Relaxed structures from a DFT study of gaseous Ta(SH)2; name: bis(sulfanyl)tantalum

They can include metastable forms and fragments. An ion may have rearranged or come apart. Learned potentials proposed many of the starting structures.

The neutral form of Ta(SH)2 (2 H, 2 S and 1 Ta atoms, doublet), relaxed in ωB97X-D3(BJ):
5
pbc="F F F"
Ta 0.025 -0.008 0.004
S -0.875 -1.904 -0.944
H -0.411 -2.46 0.221
S 0.336 2.259 -0.256
H 0.926 2.112 0.974

The cation of Ta(SH)2 (2 H, 2 S and 1 Ta atoms, charge +1, singlet), relaxed in ωB97X-D3(BJ):
5
pbc="F F F"
Ta -0.498 0.586 -0.435
S 0.861 -1.208 -0.272
H -0.21 -2.039 -0.317
S 0.917 2.08 -0.17
H -1.07 0.582 1.195

The anion of Ta(SH)2 (2 H, 2 S and 1 Ta atoms, charge -1, triplet), relaxed in ωB97X-D3(BJ):
5
pbc="F F F"
Ta 0.038 0.016 -0.253
S -0.675 -2.173 -0.853
H -0.391 -2.29 0.489
S 0.854 2.253 -0.288
H 0.174 2.194 0.905
